Relaxed surfaces of BaGeTeO6 (P312)

Miller indices refer to the conventional cell with roughly a = 5.1 Å, c = 5.8 Å. A slab's termination, or an adsorbate's site, needn't be the most stable one. Unless it was free, the lattice is the bulk crystal's, which may come from another functional.

A (11-22) slab (4 Ba, 4 Ge, 24 O and 4 Te atoms), relaxed in r2SCAN with the first 18 atoms held:
36
Lattice="7.7658 0 0 0 8.8502 0 0 0 23.8727" pbc="T T F"
O 1.766 4.442 8.951
O 2.025 7.131 9.247
O 2.044 1.702 9.27
Ba 0 0 9.725
Ge 3.883 1.475 9.725
Te 3.883 7.375 9.725
O 5.722 1.702 10.179
O 5.741 7.131 10.202
O 6 4.442 10.498
O 3.447 0.017 10.875
O 3.706 2.706 11.171
O 3.725 6.127 11.194
Te 5.564 2.95 11.648
Ba 1.681 4.425 11.648
Ge 5.564 5.9 11.648
O 7.422 2.706 12.126
O 7.403 6.127 12.103
O 7.681 0.017 12.422
O 2.702 4.433 6.646
O 0.627 2.491 7.11
O 0.563 6.26 7.227
Te 2.22 3.008 7.82
Ba 6.351 4.684 7.804
Ge 2.125 5.872 7.826
O 4.066 2.681 8.222
O 3.987 6.144 8.195
O 4.319 0.017 8.6
O 5.128 4.442 12.774
O 5.461 1.718 13.178
O 5.381 7.106 13.151
Ge 7.322 1.447 13.547
Ba 3.097 0.254 13.571
Te 7.228 7.433 13.552
O 1.12 1.833 14.145
O 1.057 6.916 14.259
O 6.745 0.006 14.728
